Relaxed structures: amorphous Co68P21Ni11

A learned potential made each cell by melting and quenching, and DFT then relaxed it at 0 K.

A cell of the glass, with its volume free (Co67Ni11P21), relaxed in r2SCAN:
99
Lattice="10.2343 0 0 0 10.2343 0 0 0 10.2343" pbc="T T T"
P 5.652 8.611 0.091
Co 4.227 2.316 0.333
Co 3.847 4.799 0.26
Co 7.876 9.063 0.265
P 2.087 9.336 0.36
Co 6.558 2.468 0.452
Co 0.858 7.493 0.566
P 6.108 4.824 0.688
Ni 7.315 6.692 0.693
Co 10.175 10.013 0.735
P 10.023 3.798 0.916
Co 6.056 0.308 1.345
Co 8.916 2.029 1.317
Ni 2.288 1.063 1.422
Co 1.454 5.096 1.508
Co 9.322 5.845 1.495
Co 5.122 6.564 1.696
Co 4.064 9.22 1.779
P 2.975 3.243 1.918
Co 2.825 7.003 2.097
Co 9.235 8.12 2.18
Co 6.585 8.384 2.332
Co 5.024 3.942 2.402
Co 7.506 4.014 2.366
Co 1.54 9.14 2.519
P 0.194 0.874 2.573
P 6.936 1.857 2.639
Co 0.929 2.949 2.597
Ni 8.253 0.096 2.681
Co 4.439 1.475 2.782
P 0.739 6.892 2.784
Co 7.667 6.403 3.301
P 3.978 5.606 3.399
Co 9.815 4.781 3.471
Co 4.523 7.775 3.68
P 3.378 9.762 3.839
Co 2.049 1.271 3.936
Ni 8.917 2.44 3.867
P 8.143 8.595 4.048
Co 5.923 10.102 3.986
Co 1.868 5.456 4.058
Co 3.406 3.394 4.196
Co 10.164 9.651 4.304
Co 6.239 2.803 4.456
P 7.918 4.411 4.547
Co 5.842 5.267 4.61
Co 2.078 7.883 4.619
Co 9.899 7.065 4.705
Co 0.892 3.367 5.001
Co 6.335 7.869 5.057
Co 7.928 0.613 5.156
Co 4.335 1.292 5.233
P 0.357 1.24 5.391
Ni 3.802 6.281 5.579
Co 4.305 8.916 5.714
Co 7.762 6.386 5.915
Ni 2.219 10.068 5.884
Co 9.605 4.841 5.953
P 2.626 4.363 6.189
Co 8.534 8.669 6.168
Co 2.44 2.149 6.408
Co 4.781 3.716 6.373
Co 1.376 6.171 6.354
Co 9.045 2.382 6.458
Co 6.367 1.745 6.568
Ni 7.206 4.13 6.635
Co 0.583 8.564 6.556
Co 6.271 9.692 6.576
P 2.844 7.886 6.942
Co 5.719 6.193 7.043
Co 0.43 0.676 7.434
Co 9.523 6.821 7.413
Co 4.149 0.56 7.461
Co 8.352 0.338 7.578
Ni 1.003 3.857 7.637
P 9.044 4.098 8.012
Co 3.507 5.778 8.001
Co 4.75 8.48 8.112
Co 7.315 8.199 8.162
Co 3.435 3.292 8.367
Co 2.218 9.59 8.393
Co 7.55 2.471 8.529
Co 7.673 5.85 8.501
Co 1.389 7.304 8.455
P 1.931 1.685 8.612
P 5.309 2.108 8.572
Co 5.702 4.26 8.762
Ni 9.83 9.008 8.799
Co 6.336 0.229 9.027
Ni 9.947 2.342 9.218
Co 10.226 5.366 9.446
Co 5.461 6.571 9.375
P 2.102 5.716 9.739
P 8.446 0.797 9.807
P 9.091 7.248 9.811
Co 4.019 0.076 9.879
Co 3.378 7.62 10.013
Ni 1.791 3.21 10.189
Co 8.102 4.242 10.185

A cell of the glass, with its volume free (Co69Ni11P21), relaxed in r2SCAN:
101
Lattice="10.3228 0 0 0 10.3228 0 0 0 10.3228" pbc="T T T"
Co 6.604 5.987 0.158
Co 0.293 7.669 0.166
P 9.679 1.483 0.441
Ni 5.775 3.671 0.422
P 6.9 0.171 0.482
Co 1.256 2.569 0.466
Co 8.526 4.595 0.61
Co 9.064 9.601 0.648
Co 4.856 9.544 0.724
Ni 2.506 8.684 0.791
Ni 2.907 0.813 1.208
Co 8.51 7.156 1.307
Co 3.659 3.101 1.391
Co 4.584 5.414 1.535
P 1.67 4.286 1.637
Co 2.125 6.328 1.584
Co 5.625 1.499 1.859
P 6.075 7.227 1.931
P 0.594 8.959 1.874
P 7.276 3.099 1.991
Co 8.232 1.149 2.117
Co 0.418 0.803 2.278
Co 6.915 9.232 2.26
Co 9.662 3.249 2.357
Co 4.01 7.931 2.431
Co 7.049 5.261 2.468
P 9.229 5.483 2.776
P 4.493 10.093 2.906
Co 1.701 2.557 3.01
Co 5.448 3.602 3.243
Co 3.215 4.71 3.248
Co 0.135 7.295 3.169
Ni 9.147 9.366 3.161
Co 2.311 9.814 3.266
Co 3.796 1.865 3.526
Co 7.778 7.252 3.601
Co 0.876 4.968 3.665
P 2.26 6.841 3.669
Co 5.092 6.273 3.848
P 9.342 1.09 4.083
Ni 6.04 0.674 4.201
Co 7.545 2.586 4.224
Co 5.798 8.56 4.232
Co 10.031 3.175 4.822
Co 3.496 8.156 4.772
Co 6.871 5.114 4.869
Co 1.194 1.152 4.98
P 9.4 8.085 4.996
Co 2.464 3.417 5.117
P 4.57 4.503 5.09
Co 3.786 0.232 5.247
Ni 9.301 5.734 5.158
Ni 7.97 9.814 5.226
Co 1.084 7.395 5.605
Co 4.936 2.464 5.661
Co 2.986 5.88 5.712
P 1.799 9.468 5.683
P 0.926 4.844 5.948
Co 7.336 7.495 5.901
Co 5.062 7.179 6.203
Ni 9.274 1.388 6.301
Co 8.073 3.586 6.282
Co 5.823 9.482 6.342
Co 6.799 1.349 6.414
P 2.919 1.877 6.613
Co 10.068 9.473 6.651
Co 0.914 2.774 6.987
Ni 5.62 4.832 6.959
P 7.845 5.67 7.01
Co 3.412 8.823 7.054
Co 9.571 7.189 7.226
Co 3.32 3.959 7.518
Ni 1.531 0.417 7.596
Ni 4.503 0.733 7.554
Co 9.776 4.781 7.658
Co 1.52 5.953 7.833
Co 7.772 8.86 7.769
P 7.986 2.286 8.033
Co 3.813 6.62 8.101
Co 5.555 2.753 8.245
Co 1.429 8.313 8.22
Co 6.371 6.817 8.251
Co 5.208 8.81 8.538
Co 6.655 0.407 8.618
Co 9.273 0.602 8.67
P 1.342 3.778 8.841
Co 7.444 4.358 8.757
P 9.671 8.775 8.896
Co 2.845 2.01 9.064
P 5.048 4.923 9.094
Co 3.221 9.954 9.247
Co 9.621 3.089 9.293
Co 8.672 6.51 9.325
P 2.219 6.918 9.777
Co 2.987 4.848 9.91
Co 4.854 1.379 9.993
Co 0.984 0.01 10.062
Co 7.001 8.372 10.108
Co 7.569 2.157 10.225
Co 0.421 5.211 10.2
Co 4.508 7.259 10.299

A cell of the glass, with its volume free (Co67Ni11P21), relaxed in r2SCAN:
99
Lattice="10.2709 0 0 0 10.2709 0 0 0 10.2709" pbc="T T T"
P 1.472 1.154 0.072
P 8.238 3.767 0.244
Co 5.813 9.957 0.245
Co 0.557 3.272 0.407
P 7.871 0.378 0.53
Co 6.66 2.179 0.502
Co 1.2 6.582 0.581
Co 7.642 8.271 0.607
Co 2.758 4.251 0.928
Ni 9.134 5.724 1.095
Co 3.265 8.123 1.139
Ni 9.947 0.794 1.187
Co 4.246 1.907 1.306
Co 9.885 8.475 1.315
Co 4.92 5.925 1.41
P 7.034 6.435 1.773
P 4.267 10.008 1.793
Co 2.047 0.11 1.941
Co 6.851 4.223 1.913
Co 5.67 8.256 2.117
Co 9.209 3.207 2.162
Ni 0.825 4.761 2.342
Co 2.843 6.23 2.409
Co 7.885 1.245 2.57
Co 2.01 2.599 2.634
Co 4.375 3.975 2.636
P 5.948 2.327 2.725
P 10.189 6.777 2.743
Co 1.435 8.283 3.048
Co 8.113 7.708 3.13
P 7.168 9.598 3.11
P 0.066 1.545 3.266
Co 9.657 9.743 3.423
Co 8.598 5.265 3.484
Ni 3.64 8.929 3.527
Co 3.945 1.233 3.59
Co 6.103 5.829 3.736
P 2.861 4.637 4.069
Co 7.531 3.23 4.181
Co 1.71 0.319 4.271
Co 10.255 3.517 4.34
Co 6.244 0.805 4.467
Ni 1.172 6.009 4.454
Co 5.847 8.25 4.516
Co 3.718 6.707 4.617
Co 5.124 3.212 4.772
Co 9.887 7.832 4.847
Co 8.765 1.362 4.899
Co 2.601 2.72 4.971
Co 7.95 9.336 5.233
Co 7.767 6.804 5.387
Co 2.064 8.306 5.374
P 9.12 5.04 5.623
Co 4.233 9.392 5.779
P 5.487 6.323 5.888
Co 0.522 1.895 6.034
Co 0.172 9.775 5.996
Co 4.427 1.427 6.104
Ni 6.719 4.53 6.084
Co 3.81 4.75 6.236
P 2.373 0.723 6.347
Co 1.05 4.35 6.336
Ni 6.83 2.154 6.398
P 2.162 6.261 6.478
P 6.443 10.256 6.626
Co 8.872 3.247 6.808
Co 10.243 6.55 6.846
Co 6.278 8.051 6.99
Co 8.791 0.707 7.176
Co 3.895 7.352 7.207
Co 8.696 8.351 7.18
Co 2.543 2.763 7.326
Co 8.019 5.88 7.601
Co 2.401 9.298 7.575
Ni 5.009 2.97 7.795
P 0.35 8.769 7.989
P 0.405 2.974 8.073
Ni 5.518 5.63 8.1
Co 4.879 9.724 8.153
Co 0.818 0.803 8.28
P 3.664 4.514 8.441
Co 7.167 3.655 8.502
Co 1.676 7.086 8.509
Ni 6.884 0.992 8.604
P 7.408 7.668 8.836
Co 1.584 4.671 8.989
Co 9.488 4.721 8.993
P 3.431 8.32 9.222
Co 9.011 2.008 9.303
Co 9.583 7.181 9.343
Co 9.08 9.682 9.313
P 4.927 1.517 9.418
Co 2.962 2.587 9.58
Ni 5.437 7.603 9.748
Co 3.451 6.148 9.874
Co 3.355 0.101 10.037
Co 7.124 5.682 9.959
Co 1.244 9.066 10.038
Co 5.098 4.048 10.215

A cell of the glass, with its volume free (Co69Ni11P21), relaxed in r2SCAN:
101
Lattice="10.3222 0 0 0 10.3222 0 0 0 10.3222" pbc="T T T"
Co 6.429 7.395 0.095
Co 2.479 6.217 0.437
Co 8.453 3.464 0.499
Co 10.239 5.399 0.545
Co 1.089 9.996 0.459
Co 9.267 1.135 0.711
Co 8.849 7.338 0.806
Co 4.461 0.363 0.974
Co 6.782 1.65 1.012
Co 6.139 4.081 1.173
P 1.154 1.742 1.323
P 3.956 4.576 1.278
Co 2.836 8.494 1.419
Co 7.51 9.321 1.376
Co 3.325 2.415 1.623
P 9.634 9.339 1.58
Co 1.735 4.249 1.777
Co 0.809 7.557 1.911
Co 5.007 8.414 2.12
Co 8.098 5.337 2.222
P 7.047 7.321 2.27
P 6.051 0.145 2.445
Co 9.882 3.319 2.432
Co 2.613 0.231 2.472
P 7.661 3.029 2.543
Co 5.374 5.983 2.496
P 10.295 5.666 2.704
Co 2.9 6.394 2.833
Co 8.241 0.718 3.005
Co 9.005 7.767 3.203
Co 0.488 9.728 3.374
Co 1.41 2.106 3.462
Co 3.768 4.108 3.469
Co 5.889 1.979 3.564
P 3.631 1.91 3.802
Co 2.624 8.533 3.851
Co 6.818 8.903 3.876
Ni 6.558 4.276 3.999
Co 4.551 10.125 3.974
Co 1.34 4.494 4.055
P 9.906 1.149 4.381
Co 0.871 6.898 4.362
Ni 9.135 5.254 4.52
Co 8.391 2.722 4.617
P 4.941 5.635 4.589
Co 4.76 7.767 4.609
Co 7.033 6.565 4.663
Co 8.829 9.564 5.03
Co 2.257 0.438 5.115
Ni 2.924 5.997 5.346
P 9.217 7.476 5.302
Co 6.846 0.44 5.42
Co 2.611 3.063 5.571
Co 0.869 8.9 5.629
Co 4.559 1.466 5.748
Co 0.355 2.618 5.724
P 6.477 2.582 5.675
Co 4.736 3.936 5.845
P 5.152 9.445 6.063
Ni 0.87 5.022 6.295
P 9.237 4.068 6.354
Co 7 8.235 6.409
Co 3.054 8.282 6.357
Co 7.041 4.56 6.487
Co 10.123 0.469 6.558
Co 8.782 6.139 6.831
Co 4.993 6.42 6.785
P 1.785 1.299 7.185
Ni 8.29 2.348 7.196
Co 1.04 7.145 7.163
Co 9.431 8.524 7.275
Co 3.589 0.041 7.357
Co 2.999 4.944 7.556
Ni 8.001 0.042 7.675
Co 5.958 1.546 7.742
Co 3.678 2.571 7.777
P 5.184 4.37 7.906
Co 1.203 3.265 7.959
Co 1.261 9.488 8.097
Co 5.152 8.435 8.232
Co 6.844 6.252 8.276
Co 2.981 7.11 8.461
Co 9.239 4.393 8.62
P 7.46 8.381 8.632
Co 10.219 1.201 8.777
Co 1.057 5.465 8.846
Co 9.298 6.808 8.943
Ni 6.862 3.688 9.007
P 4.559 0.663 9.179
P 7.911 1.689 9.303
Co 2.338 1.481 9.639
Ni 3.149 9.333 9.55
Co 9.328 9.346 9.588
Co 4.757 5.486 9.73
Ni 6.562 10.159 9.658
Co 2.692 3.946 9.753
Co 0.954 7.777 9.754
Ni 4.792 2.69 10.006
Ni 0.434 3.148 10.208
P 7.706 5.463 10.236
P 4.309 7.606 10.276
